Relaxed structures: Fm-3m NaCl(110) on Pnma CaTiO3(001)

2 cells of NaCl(110) on 1 of CaTiO3(001), with [001] along [100]; the film is strained by −1.9% and −2.9% in the plane and +2.3% along its normal. The learned potential PET-MAD placed the film on the substrate, for up to three pairs of terminations. DFT then relaxed up to 6 Å on each side of the interface, with the rest of the substrate held and the rest of the film rigid, and the same atoms of each slab alone.

The interface (14 Ca, 20 Cl, 20 Na, 42 O and 14 Ti atoms), relaxed in r2SCAN+rVV10:
110
Lattice="5.4441 0 0 0 7.62 0 0 0 51.2" pbc="T T F"
O 1.772 0.066 6.665
O 1.772 3.748 6.665
O 5.259 5.718 7.139
Ca 2.885 5.718 7.364
Ca 2.925 1.909 7.575
O 5.277 1.907 7.603
Ti 0.283 3.86 7.592
Ti 0.284 7.574 7.591
O 3.809 4.017 8.672
O 3.809 7.417 8.672
O 1.05 4.062 9.22
O 1.051 7.368 9.218
O 2.573 1.905 9.85
Ti 2.793 0.005 10.226
Ti 2.794 3.811 10.227
Ca 5.234 5.717 10.243
Ca 0.244 1.906 10.301
O 2.837 5.715 10.641
O 4.298 0.312 11.375
O 4.297 3.498 11.375
O 1.579 0.304 11.811
O 1.579 3.506 11.811
O 0.099 5.715 12.525
Ti 0 0 12.934
Ca 2.947 1.905 12.89
Ti 0 3.81 12.934
Ca 2.497 5.715 12.977
O 5.345 1.905 13.342
O 3.865 4.114 14.056
O 3.865 7.316 14.056
O 1.143 4.114 14.493
O 1.143 7.316 14.493
O 2.623 1.905 15.207
Ti 2.722 0 15.615
Ti 2.722 3.81 15.615
Ca 5.219 5.715 15.571
Ca 0.225 1.905 15.659
O 2.821 5.715 16.023
O 4.302 0.304 16.737
O 4.302 3.506 16.737
O 1.579 0.304 17.174
O 1.579 3.506 17.174
O 0.099 5.715 17.888
Ti 0 0 18.296
Ca 2.947 1.905 18.252
Ti 0 3.81 18.296
Ca 2.497 5.715 18.34
O 5.345 1.905 18.704
O 3.876 4.11 19.391
O 3.876 7.32 19.391
O 1.163 4.113 19.868
O 1.163 7.317 19.868
O 2.637 1.905 20.592
Ca 5.218 5.715 20.921
Ca 0.253 1.905 20.984
Ti 2.686 3.815 20.991
Ti 2.686 7.616 20.991
O 2.881 5.715 21.368
O 4.443 0.224 21.963
O 4.443 3.586 21.963
O 1.7 0.209 22.585
O 1.7 3.601 22.585
O 0.179 5.715 23.47
Ti 5.244 0.038 23.57
Ti 5.244 3.772 23.57
Ca 2.521 5.715 23.66
O 0.151 1.905 23.929
Ca 2.539 1.905 23.948
O 3.762 3.897 24.555
O 3.763 7.533 24.555
Cl 1.212 3.841 26.392
Cl 1.214 7.6 26.393
Na 3.962 3.864 26.72
Na 3.963 7.577 26.72
Na 1.191 1.911 28.41
Na 1.208 5.72 28.446
Cl 3.913 1.911 28.558
Cl 3.927 5.72 28.621
Cl 1.193 0.013 30.501
Cl 1.193 3.808 30.501
Na 3.915 0.017 30.576
Na 3.915 3.804 30.576
Na 1.192 1.91 32.547
Cl 3.914 1.91 32.547
Na 1.192 5.72 32.547
Cl 3.914 5.72 32.547
Cl 1.192 0.005 34.555
Na 3.914 0.005 34.555
Cl 1.192 3.815 34.555
Na 3.914 3.815 34.555
Na 1.192 1.91 36.562
Cl 3.914 1.91 36.562
Na 1.192 5.72 36.562
Cl 3.914 5.72 36.562
Cl 1.192 0.005 38.57
Na 3.914 0.005 38.57
Cl 1.192 3.815 38.57
Na 3.914 3.815 38.57
Na 1.191 1.911 40.543
Na 1.191 5.721 40.543
Cl 3.913 1.91 40.597
Cl 3.913 5.72 40.597
Cl 1.192 0.006 42.55
Cl 1.192 3.816 42.55
Na 3.914 0.007 42.657
Na 3.914 3.817 42.657
Na 1.19 1.908 44.422
Na 1.19 5.718 44.422
Cl 3.914 1.91 44.63
Cl 3.914 5.721 44.63

The strained slab of Fm-3m NaCl(110) alone (20 Cl and 20 Na atoms), relaxed in r2SCAN+rVV10:
40
Lattice="5.4441 0 0 0 7.62 0 0 0 32" pbc="T T F"
Cl 1.168 3.805 6.923
Cl 1.158 7.613 6.929
Na 3.875 0.003 7.136
Na 3.888 3.812 7.129
Na 1.158 1.902 8.899
Na 1.166 5.707 8.905
Cl 3.882 1.912 9.008
Cl 3.887 5.72 9.008
Cl 1.161 0.005 10.968
Na 3.884 0.008 11.021
Cl 1.164 3.818 10.967
Na 3.888 3.818 11.017
Na 1.163 1.913 12.994
Cl 3.885 1.913 12.994
Na 1.163 5.723 12.994
Cl 3.885 5.723 12.994
Cl 1.163 0.008 15.001
Na 3.885 0.008 15.001
Cl 1.163 3.818 15.001
Na 3.885 3.818 15.001
Na 1.163 1.913 17.009
Cl 3.885 1.913 17.009
Na 1.163 5.723 17.009
Cl 3.885 5.723 17.009
Cl 1.163 0.008 19.017
Na 3.885 0.008 19.017
Cl 1.163 3.818 19.017
Na 3.885 3.818 19.017
Na 1.162 1.914 20.989
Cl 3.885 1.912 21.043
Na 1.162 5.724 20.989
Cl 3.885 5.722 21.043
Cl 1.163 0.008 22.997
Cl 1.163 3.818 22.997
Na 3.886 0.01 23.104
Na 3.886 3.82 23.104
Na 1.161 1.911 24.869
Na 1.161 5.721 24.869
Cl 3.886 1.913 25.077
Cl 3.886 5.723 25.077
